Relaxed structures: InTlF6

In InTlF6, every F atom was replaced by H, Cl or Br. Each began in the structure of InTlF6, and the atoms and the lattice relaxed within its symmetry.

InTlF6 (R-3), relaxed in SOGGA11 (VASP) (doubtful: it relaxed to a cell whose proportions differ from the given one's by over 8%):
{"group": "R-3", "cell": {"a": 5.833, "c": 15.244}, "sites": [["F", "18f", 0.0074, 0.6049, 0.7483], ["In", "3a", 0, 0, 0], ["Tl", "3b", 0, 0, 0.5]]}

InTlH6 (Fm-3m), unstable to distortion according to a learned potential, relaxed in PBEsol (Quantum ESPRESSO):
{"group": "Fm-3m", "cell": {"a": 7.732}, "sites": [["H", "24e", 0, 0, 0.2464], ["In", "4a", 0, 0, 0], ["Tl", "4b", 0, 0, 0.5]]}

InTlH6 (Fm-3m), unstable to distortion according to a learned potential, relaxed in LDA (SIESTA):
{"group": "Fm-3m", "cell": {"a": 7.693}, "sites": [["H", "24e", 0, 0, 0.2466], ["In", "4a", 0, 0, 0], ["Tl", "4b", 0, 0, 0.5]]}

InTlCl6 (R-3), relaxed in PBEsol (Quantum ESPRESSO):
{"group": "R-3", "cell": {"a": 6.325, "c": 17.366}, "sites": [["Cl", "18f", 0.0019, 0.3428, 0.4152], ["In", "3a", 0, 0, 0], ["Tl", "3b", 0, 0, 0.5]]}

InTlCl6 (R-3), relaxed in SOGGA11 (VASP):
{"group": "R-3", "cell": {"a": 6.861, "c": 18.066}, "sites": [["Cl", "18f", 0.0078, 0.6359, 0.7483], ["In", "3a", 0, 0, 0], ["Tl", "3b", 0, 0, 0.5]]}

InTlCl6 (R-3), relaxed in LDA (SIESTA):
{"group": "R-3", "cell": {"a": 6.162, "c": 16.937}, "sites": [["Cl", "18f", 0.0089, 0.6993, 0.7485], ["In", "3a", 0, 0, 0], ["Tl", "3b", 0, 0, 0.5]]}

InTlBr6 (R-3), relaxed in r2SCAN (VASP):
{"group": "R-3", "cell": {"a": 6.777, "c": 18.587}, "sites": [["Br", "18f", 0.0005, 0.6593, 0.4151], ["In", "3a", 0, 0, 0], ["Tl", "3b", 0, 0, 0.5]]}

InTlBr6 (R-3), relaxed in PBEsol (Quantum ESPRESSO):
{"group": "R-3", "cell": {"a": 6.702, "c": 18.399}, "sites": [["Br", "18f", 0.0061, 0.6592, 0.415], ["In", "3a", 0, 0, 0], ["Tl", "3b", 0, 0, 0.5]]}

InTlBr6 (R-3), relaxed in LDA (SIESTA):
{"group": "R-3", "cell": {"a": 6.538, "c": 17.946}, "sites": [["Br", "18f", 0.0091, 0.3087, 0.7485], ["In", "3a", 0, 0, 0], ["Tl", "3b", 0, 0, 0.5]]}
